Relaxed structures from a DFT study of Al(Me-amd)(C2H5)2 adsorbed on Al/Ir-terminated IrAl(110)

They can include metastable forms and reference structures, such as a clean host or a free molecule. Learned potentials proposed many of the starting structures, and made any amorphous part.

A slab (Al57C8H19Ir56N2), relaxed in rev-vdW-DF2 with the first 56 atoms held:
142
Lattice="14.7277 0 0 -4.9092 12.1497 0 0 0 25" pbc="T T F"
Al 3.682 0 6
Al 11.046 0 6
Ir 1.227 0.868 6
Ir 8.591 0.868 6
Al 6.137 1.736 6
Al 13.5 1.736 6
Ir 3.682 2.603 6
Ir 11.046 2.603 6
Al 1.227 3.471 6
Al 8.591 3.471 6
Ir -1.227 4.339 6
Ir 6.137 4.339 6
Al 3.682 5.207 6
Al 11.046 5.207 6
Ir 1.227 6.075 6
Ir 8.591 6.075 6
Al -1.227 6.943 6
Al 6.137 6.943 6
Ir 3.682 7.811 6
Ir 11.046 7.811 6
Al 1.227 8.678 6
Al 8.591 8.678 6
Ir -1.227 9.546 6
Ir 6.137 9.546 6
Al -3.682 10.414 6
Al 3.682 10.414 6
Ir 1.227 11.282 6
Ir 8.591 11.282 6
Al 0 0 8.126
Al 7.364 0 8.126
Ir 4.909 0.868 8.126
Ir 12.273 0.868 8.126
Al 2.455 1.736 8.126
Al 9.819 1.736 8.126
Ir 0 2.603 8.126
Ir 7.364 2.603 8.126
Al 4.909 3.471 8.126
Al 12.273 3.471 8.126
Ir 2.455 4.339 8.126
Ir 9.819 4.339 8.126
Al 0 5.207 8.126
Al 7.364 5.207 8.126
Ir -2.455 6.075 8.126
Ir 4.909 6.075 8.126
Al 2.455 6.943 8.126
Al 9.819 6.943 8.126
Ir 0 7.811 8.126
Ir 7.364 7.811 8.126
Al -2.455 8.678 8.126
Al 4.909 8.678 8.126
Ir 2.455 9.546 8.126
Ir 9.819 9.546 8.126
Al 0 10.414 8.126
Al 7.364 10.414 8.126
Ir -2.455 11.282 8.126
Ir 4.909 11.282 8.126
Ir 1.203 0.909 10.219
Ir 8.589 0.868 10.195
Ir 3.672 2.615 10.192
Ir 11.044 2.599 10.194
Ir -1.203 4.315 10.222
Ir 6.136 4.341 10.2
Ir 1.232 6.056 10.202
Ir 8.597 6.069 10.194
Ir 3.69 7.808 10.201
Ir 11.048 7.811 10.191
Ir -1.23 9.55 10.19
Ir 6.141 9.544 10.193
Ir 1.228 11.279 10.194
Ir 8.588 11.282 10.192
Al 3.678 0.005 10.264
Al 6.13 1.734 10.266
Al 13.497 1.74 10.294
Al 1.219 3.477 10.328
Al 8.589 3.468 10.268
Al 3.698 5.218 10.252
Al 11.047 5.204 10.261
Al -1.221 6.933 10.262
Al 6.148 6.943 10.268
Al 1.23 8.675 10.26
Al 8.598 8.676 10.261
Al -3.68 10.418 10.266
Al 3.681 10.415 10.267
Al 6.124 12.142 10.254
Ir 12.231 0.833 12.26
Ir 4.917 0.855 12.271
Ir 7.358 2.596 12.272
Ir 9.812 4.335 12.277
Ir 2.52 4.366 12.317
Ir -2.445 6.054 12.257
Ir 4.93 6.076 12.278
Ir 0.007 7.801 12.253
Ir 7.388 7.811 12.267
Ir 2.462 9.539 12.272
Ir 9.821 9.529 12.274
Ir -2.445 11.281 12.27
Ir 4.908 11.279 12.275
Ir 0.005 2.55 12.436
Al 12.239 3.462 12.418
Al 9.82 12.099 12.418
Al 2.489 1.745 12.483
Al 9.795 1.729 12.514
Al 4.916 3.451 12.509
Al 7.377 5.2 12.496
Al 2.442 6.942 12.468
Al 9.838 6.931 12.509
Al -2.453 8.671 12.479
Al 4.924 8.691 12.479
Al 0.007 10.403 12.498
Al 7.361 10.391 12.51
Al 2.459 12.14 12.514
Al 0.031 5.207 12.726
N -0.392 2.725 14.549
H 4.822 6.343 14.591
Al 2.213 4.675 14.795
N 0.067 5.002 14.757
H 0.116 0.727 14.933
H 13.088 1.042 14.908
H 0.196 7.09 14.931
C 14.066 1.448 15.225
C -0.464 3.83 15.262
H 2.471 7.267 15.281
H 2.135 2.13 15.359
H 4.636 2.735 15.393
H -1.369 6.44 15.431
C -0.284 6.256 15.466
C 4.438 6.448 15.643
C 2.914 6.338 15.689
C 2.512 3.02 15.896
H 4.821 7.422 15.994
H 4.939 5.656 16.218
H 14.107 1.531 16.317
C 3.981 2.791 16.281
H 0.07 6.258 16.507
C -1.114 3.87 16.62
H -1.731 4.773 16.699
H 2.582 6.303 16.746
H 4.128 1.846 16.831
H 12.962 3.011 16.796
H 1.905 3.086 16.822
H 4.368 3.601 16.917
H -0.36 3.917 17.422

A slab (Al57C8H19Ir56N2), relaxed in rev-vdW-DF2 with the first 56 atoms held:
142
Lattice="14.7277 0 0 -4.9092 12.1497 0 0 0 25" pbc="T T F"
Al 3.682 0 6
Al 11.046 0 6
Ir 1.227 0.868 6
Ir 8.591 0.868 6
Al 6.137 1.736 6
Al 13.5 1.736 6
Ir 3.682 2.603 6
Ir 11.046 2.603 6
Al 1.227 3.471 6
Al 8.591 3.471 6
Ir -1.227 4.339 6
Ir 6.137 4.339 6
Al 3.682 5.207 6
Al 11.046 5.207 6
Ir 1.227 6.075 6
Ir 8.591 6.075 6
Al -1.227 6.943 6
Al 6.137 6.943 6
Ir 3.682 7.811 6
Ir 11.046 7.811 6
Al 1.227 8.678 6
Al 8.591 8.678 6
Ir -1.227 9.546 6
Ir 6.137 9.546 6
Al -3.682 10.414 6
Al 3.682 10.414 6
Ir 1.227 11.282 6
Ir 8.591 11.282 6
Al 0 0 8.126
Al 7.364 0 8.126
Ir 4.909 0.868 8.126
Ir 12.273 0.868 8.126
Al 2.455 1.736 8.126
Al 9.819 1.736 8.126
Ir 0 2.603 8.126
Ir 7.364 2.603 8.126
Al 4.909 3.471 8.126
Al 12.273 3.471 8.126
Ir 2.455 4.339 8.126
Ir 9.819 4.339 8.126
Al 0 5.207 8.126
Al 7.364 5.207 8.126
Ir -2.455 6.075 8.126
Ir 4.909 6.075 8.126
Al 2.455 6.943 8.126
Al 9.819 6.943 8.126
Ir 0 7.811 8.126
Ir 7.364 7.811 8.126
Al -2.455 8.678 8.126
Al 4.909 8.678 8.126
Ir 2.455 9.546 8.126
Ir 9.819 9.546 8.126
Al 0 10.414 8.126
Al 7.364 10.414 8.126
Ir -2.455 11.282 8.126
Ir 4.909 11.282 8.126
Ir 1.218 0.878 10.191
Ir 8.587 0.868 10.197
Al 13.475 1.736 10.239
Ir 3.655 2.642 10.226
Ir 11.044 2.604 10.187
Ir -1.217 4.332 10.198
Ir 6.135 4.341 10.197
Ir 1.257 6.032 10.236
Ir 8.592 6.073 10.194
Ir 3.685 7.806 10.198
Ir 11.036 7.817 10.186
Ir -1.229 9.547 10.19
Ir 6.134 9.551 10.197
Ir 1.229 11.279 10.195
Ir 8.59 11.284 10.196
Al 11.046 0.007 10.268
Al 6.136 1.735 10.263
Al 1.233 3.478 10.31
Al 8.597 3.474 10.271
Al 3.678 5.206 10.317
Al 11.055 5.195 10.252
Al -1.227 6.942 10.258
Al 6.144 6.948 10.259
Al 1.232 8.679 10.258
Al 8.589 8.682 10.269
Al -3.684 10.416 10.264
Al 3.683 10.416 10.27
Al -1.232 12.148 10.261
Ir 12.246 6.067 12.242
Ir 4.905 0.865 12.26
Ir 12.284 0.913 12.266
Ir -0.023 2.586 12.292
Ir 7.372 2.602 12.273
Ir 9.871 4.335 12.268
Ir 4.948 6.1 12.277
Ir 0.006 7.832 12.254
Ir 7.361 7.811 12.274
Ir 2.455 9.554 12.276
Ir 9.816 9.555 12.275
Ir -2.456 11.268 12.271
Ir 4.914 11.294 12.273
Al 2.447 1.693 12.429
Al 4.942 3.469 12.432
Al 2.462 6.967 12.443
Al 7.362 0.001 12.505
Al 9.844 1.757 12.472
Al 7.414 5.204 12.503
Al -0.068 5.252 12.475
Al 9.808 6.953 12.491
Al -2.459 8.663 12.487
Al 4.916 8.704 12.514
Al 0 10.421 12.509
Al 7.368 10.435 12.493
Al -4.906 12.144 12.502
Ir 2.461 4.346 12.574
Al 12.364 3.496 12.981
Al 0.71 3.425 14.475
C 2.993 4.445 14.736
H 3.436 5.45 14.812
H 4.991 3.568 14.907
N 12.405 3.751 14.954
N -0.351 4.978 15.103
H 1.201 6.394 15.092
H 11.062 2.175 15.212
H 3.697 2.387 15.154
C 3.977 3.436 15.329
H 10.327 3.773 15.476
H 2.156 4.525 15.466
H 13.838 0.986 15.617
H 1.67 1.369 15.625
C 11.242 3.176 15.636
C -1.598 4.681 15.565
H -0.353 7.064 15.564
C 0.29 6.177 15.662
C 0.953 2.134 15.975
H 4.075 3.581 16.419
H -2.261 6.514 16.411
C -0.329 1.438 16.453
H 11.419 3.047 16.713
C -2.145 5.463 16.727
H 0.567 6.046 16.723
H 1.446 2.639 16.826
H 13.717 2.145 16.952
H 11.601 5.104 17.044
H -0.112 0.634 17.176
H -1.461 5.458 17.587

A slab (Al57C8H19Ir56N2), relaxed in rev-vdW-DF2 with the first 56 atoms held:
142
Lattice="14.7277 0 0 -4.9092 12.1497 0 0 0 25" pbc="T T F"
Al 3.682 0 6
Al 11.046 0 6
Ir 1.227 0.868 6
Ir 8.591 0.868 6
Al 6.137 1.736 6
Al 13.5 1.736 6
Ir 3.682 2.603 6
Ir 11.046 2.603 6
Al 1.227 3.471 6
Al 8.591 3.471 6
Ir -1.227 4.339 6
Ir 6.137 4.339 6
Al 3.682 5.207 6
Al 11.046 5.207 6
Ir 1.227 6.075 6
Ir 8.591 6.075 6
Al -1.227 6.943 6
Al 6.137 6.943 6
Ir 3.682 7.811 6
Ir 11.046 7.811 6
Al 1.227 8.678 6
Al 8.591 8.678 6
Ir -1.227 9.546 6
Ir 6.137 9.546 6
Al -3.682 10.414 6
Al 3.682 10.414 6
Ir 1.227 11.282 6
Ir 8.591 11.282 6
Al 0 0 8.126
Al 7.364 0 8.126
Ir 4.909 0.868 8.126
Ir 12.273 0.868 8.126
Al 2.455 1.736 8.126
Al 9.819 1.736 8.126
Ir 0 2.603 8.126
Ir 7.364 2.603 8.126
Al 4.909 3.471 8.126
Al 12.273 3.471 8.126
Ir 2.455 4.339 8.126
Ir 9.819 4.339 8.126
Al 0 5.207 8.126
Al 7.364 5.207 8.126
Ir -2.455 6.075 8.126
Ir 4.909 6.075 8.126
Al 2.455 6.943 8.126
Al 9.819 6.943 8.126
Ir 0 7.811 8.126
Ir 7.364 7.811 8.126
Al -2.455 8.678 8.126
Al 4.909 8.678 8.126
Ir 2.455 9.546 8.126
Ir 9.819 9.546 8.126
Al 0 10.414 8.126
Al 7.364 10.414 8.126
Ir -2.455 11.282 8.126
Ir 4.909 11.282 8.126
Ir 1.223 0.874 10.202
Ir 8.586 0.875 10.192
Ir 3.671 2.619 10.195
Ir 11.043 2.602 10.192
Ir -1.228 4.333 10.203
Ir 6.133 4.344 10.193
Ir 1.217 6.096 10.223
Ir 8.592 6.076 10.192
Ir 3.673 7.811 10.209
Ir 11.049 7.805 10.193
Ir -1.198 9.512 10.215
Ir 6.14 9.55 10.19
Ir 1.226 11.282 10.19
Ir 8.592 11.277 10.193
Al 3.682 0.004 10.265
Al 11.041 0 10.261
Al 6.132 1.74 10.264
Al 13.492 1.727 10.267
Al 1.22 3.471 10.267
Al 8.587 3.474 10.265
Al 3.679 5.22 10.271
Al 11.036 5.2 10.258
Al -1.223 6.936 10.299
Al 6.14 6.949 10.257
Al 1.239 8.672 10.308
Al 8.594 8.677 10.261
Al -3.678 10.414 10.267
Al 3.693 10.426 10.253
Ir 4.912 0.883 12.271
Ir 12.253 0.851 12.267
Ir -0.01 2.582 12.278
Ir 7.356 2.619 12.269
Ir 2.44 4.35 12.321
Ir 9.806 4.337 12.274
Ir 12.235 6.045 12.272
Ir 4.92 6.093 12.26
Ir 7.37 7.817 12.265
Ir 9.805 9.54 12.272
Ir 2.5 9.6 12.262
Ir -2.453 11.293 12.269
Ir 4.913 11.302 12.276
Al -0.006 5.203 12.433
Ir -0.004 7.838 12.425
Al -2.492 8.688 12.414
Al 7.377 0.033 12.515
Al 9.806 1.741 12.52
Al 2.473 1.755 12.501
Al 12.235 3.446 12.48
Al 4.894 3.484 12.494
Al 7.368 5.216 12.502
Al 9.798 6.935 12.519
Al 4.94 8.709 12.457
Al 7.352 10.411 12.521
Al 0.015 10.456 12.45
Al 9.807 12.127 12.489
Al 2.468 6.966 12.698
H -0.223 2.714 14.587
N 0.13 7.795 14.563
N 2.332 7.025 14.721
Al 2.022 4.856 14.756
H 4.404 6.713 14.84
H -1.916 7.44 14.792
H -0.645 5.234 14.983
H 4.872 3.089 15.11
H -1.424 9.111 15.189
C 1.22 7.627 15.28
C -1.134 8.049 15.27
H 3.9 8.34 15.348
C 3.628 7.271 15.392
C 0.154 4.674 15.507
C -0.252 3.203 15.599
H 5.292 4.75 15.564
C 4.74 3.856 15.896
H 13.449 3.046 15.97
H 0.433 2.614 16.23
C 3.261 4.134 16.153
H -1.097 7.753 16.326
H 2.763 3.189 16.447
H 3.64 6.927 16.436
H 0.181 5.112 16.526
C 1.314 8.068 16.717
H 5.263 3.465 16.786
H 2.208 8.698 16.833
H 3.145 4.793 17.037
H 0.454 8.658 17.039
H 1.434 7.207 17.394

A slab (Al57C8H19Ir56N2), relaxed in rev-vdW-DF2 with the first 56 atoms held:
142
Lattice="14.7277 0 0 -4.9092 12.1497 0 0 0 25" pbc="T T F"
Al 3.682 0 6
Al 11.046 0 6
Ir 1.227 0.868 6
Ir 8.591 0.868 6
Al 6.137 1.736 6
Al 13.5 1.736 6
Ir 3.682 2.603 6
Ir 11.046 2.603 6
Al 1.227 3.471 6
Al 8.591 3.471 6
Ir -1.227 4.339 6
Ir 6.137 4.339 6
Al 3.682 5.207 6
Al 11.046 5.207 6
Ir 1.227 6.075 6
Ir 8.591 6.075 6
Al -1.227 6.943 6
Al 6.137 6.943 6
Ir 3.682 7.811 6
Ir 11.046 7.811 6
Al 1.227 8.678 6
Al 8.591 8.678 6
Ir -1.227 9.546 6
Ir 6.137 9.546 6
Al -3.682 10.414 6
Al 3.682 10.414 6
Ir 1.227 11.282 6
Ir 8.591 11.282 6
Al 0 0 8.126
Al 7.364 0 8.126
Ir 4.909 0.868 8.126
Ir 12.273 0.868 8.126
Al 2.455 1.736 8.126
Al 9.819 1.736 8.126
Ir 0 2.603 8.126
Ir 7.364 2.603 8.126
Al 4.909 3.471 8.126
Al 12.273 3.471 8.126
Ir 2.455 4.339 8.126
Ir 9.819 4.339 8.126
Al 0 5.207 8.126
Al 7.364 5.207 8.126
Ir -2.455 6.075 8.126
Ir 4.909 6.075 8.126
Al 2.455 6.943 8.126
Al 9.819 6.943 8.126
Ir 0 7.811 8.126
Ir 7.364 7.811 8.126
Al -2.455 8.678 8.126
Al 4.909 8.678 8.126
Ir 2.455 9.546 8.126
Ir 9.819 9.546 8.126
Al 0 10.414 8.126
Al 7.364 10.414 8.126
Ir -2.455 11.282 8.126
Ir 4.909 11.282 8.126
Ir 1.225 0.868 10.187
Ir 8.589 0.873 10.197
Ir 3.685 2.599 10.194
Ir 11.044 2.606 10.195
Ir -1.234 4.347 10.189
Ir 6.133 4.34 10.197
Al 11.024 5.209 10.24
Ir 1.201 6.113 10.225
Ir 8.589 6.075 10.189
Ir 3.681 7.813 10.196
Ir 11.058 7.803 10.212
Al 8.599 8.665 10.245
Ir -1.202 9.5 10.243
Ir 6.136 9.544 10.193
Ir 1.232 11.278 10.197
Ir 8.58 11.291 10.183
Al 3.689 -0.001 10.252
Al 11.044 0.004 10.269
Al 6.138 1.738 10.27
Al 13.498 1.738 10.261
Al 1.225 3.469 10.259
Al 8.591 3.478 10.267
Al 3.683 5.206 10.262
Al 6.141 6.944 10.27
Al -1.223 6.953 10.314
Al 1.223 8.678 10.312
Al -3.678 10.409 10.257
Al 3.69 10.419 10.259
Ir 9.779 9.549 12.23
Ir -2.446 11.304 12.247
Ir 4.911 0.873 12.274
Ir 12.27 0.88 12.274
Ir 0.002 2.586 12.268
Ir 7.369 2.615 12.272
Ir 2.455 4.332 12.258
Ir 9.829 4.38 12.264
Ir 4.917 6.072 12.273
Ir 12.266 6.056 12.296
Ir 7.41 7.808 12.265
Ir 2.494 9.57 12.275
Ir 4.907 11.283 12.274
Al 0.002 5.159 12.419
Al 2.491 6.938 12.428
Al 0.006 10.433 12.431
Al 7.37 0.025 12.514
Al 2.457 1.741 12.508
Al 9.823 1.753 12.495
Al 4.91 3.47 12.506
Al 12.277 3.469 12.499
Al 7.386 5.228 12.472
Al 4.956 8.674 12.505
Al 7.348 10.427 12.49
Al 9.814 12.137 12.478
Ir 0.017 7.813 12.569
Al -2.55 8.737 12.615
Al 9.903 6.966 12.91
Al -1.663 6.891 14.451
C 0.571 7.915 14.733
H 1.098 8.881 14.773
H 2.479 6.848 14.905
N 10.01 7.277 14.885
N -2.763 8.56 14.883
H -1.185 9.949 14.951
H 8.704 5.674 15.162
H 1.085 5.817 15.229
H 12.481 3.854 15.428
C 1.468 6.842 15.352
H -2.731 10.623 15.445
H -0.257 8.093 15.454
C 10.771 8.179 15.47
C -2.101 9.723 15.508
H -0.496 4.046 15.57
C 8.922 6.643 15.638
H 7.998 7.243 15.609
C -1.455 4.317 16.04
C -1.651 5.834 16.143
H 1.604 7.024 16.433
H 12.089 6.037 16.6
H -1.83 9.536 16.561
H 10.336 9.915 16.63
H 9.207 6.442 16.681
H -0.908 6.265 16.838
C 10.369 8.824 16.767
H -1.484 3.827 17.027
H 9.38 8.499 17.097
H 11.098 8.62 17.567
